Relaxed surfaces of CuCrO4 (P-1)

Miller indices refer to the conventional cell with roughly a = 4.8 Å, b = 6.3 Å, c = 5.6 Å, alpha = 118.6°, beta = 72.8°, gamma = 92.0°. A slab's termination, or an adsorbate's site, needn't be the most stable one. Unless it was free, the lattice is the bulk crystal's, which may come from another functional.

A (010) slab (4 Cr, 4 Cu and 16 O atoms), relaxed in r2SCAN+rVV10 with the first 14 atoms held:
24
Lattice="4.7798 0 0 1.588 5.2776 0 0 0 23.5578" pbc="T T F"
O 4.633 0.404 5.901
O 5.407 3.088 5.96
Cu 1.337 1.436 6.544
Cr 5.366 4.548 6.723
O 3.778 5.061 6.889
O 2.814 2.324 7.368
O 5.964 4.358 8.234
O 5.03 1.627 8.668
Cr 3.444 2.125 8.86
Cu 2.623 5.243 9.157
O 2.631 0.966 9.658
O 3.373 3.566 9.715
O 0.375 0.083 11.343
O 1.116 2.683 11.4
Cu 2.715 3.682 11.901
Cr 5.082 1.524 12.196
O 3.492 2.015 12.385
O 4.139 4.537 12.856
O 0.931 1.322 13.688
O 1.551 3.857 14.202
Cr 4.741 4.361 14.366
Cu 2.403 2.203 14.532
O 3.105 0.549 15.119
O 3.888 3.227 15.189

A (010) slab with H2O added as an adsorbate (8 Cr, 8 Cu, 2 H and 33 O atoms), relaxed in r2SCAN+rVV10 with the first 28 atoms held:
51
Lattice="-3.1917 5.2776 0 -6.3678 -5.2776 0 0 0 23.5578" pbc="T T F"
O -6.514 -4.874 5.901
O -4.926 0.404 5.901
O -5.74 -2.19 5.96
O -4.152 3.088 5.96
Cu -5.03 -3.842 6.544
Cu -3.442 1.436 6.544
Cr -5.782 -0.729 6.723
Cr -1.002 -0.729 6.723
O -7.37 -0.216 6.889
O -2.59 -0.216 6.889
O -6.745 2.324 7.368
O -1.965 2.324 7.368
O -5.184 -0.92 8.234
O -3.596 4.358 8.234
O -6.118 -3.651 8.668
O -4.53 1.627 8.668
Cr -6.116 2.125 8.86
Cr -1.336 2.125 8.86
Cu -8.525 -0.034 9.157
Cu -3.745 -0.034 9.157
O -7.775 -1.711 9.715
O -2.995 -1.711 9.715
O -6.928 0.966 9.658
O -2.148 0.966 9.658
O -9.184 0.083 11.343
O -4.405 0.083 11.343
O -5.251 -2.595 11.4
O -3.663 2.683 11.4
Cu -8.428 -1.594 11.885
Cu -3.66 -1.599 11.918
Cr -6.067 -3.754 12.197
Cr -4.48 1.526 12.197
O -6.064 2.013 12.379
O -1.291 2.026 12.4
O -7.009 -0.73 12.859
O -2.239 -0.741 12.879
O -5.434 -3.975 13.671
O -3.852 1.325 13.692
O -4.823 -1.437 14.193
O -3.227 3.865 14.216
Cr -6.396 -0.912 14.357
Cr -1.623 -0.906 14.383
Cu -2.375 2.206 14.511
Cu -4.023 -3.075 14.714
O -6.405 0.538 15.129
O -1.652 0.571 15.138
O -7.263 -2.048 15.204
O -2.463 -2.024 15.224
H -6.143 -3.158 16.253
O -5.239 -3.379 16.533
H -5.238 -4.331 16.682
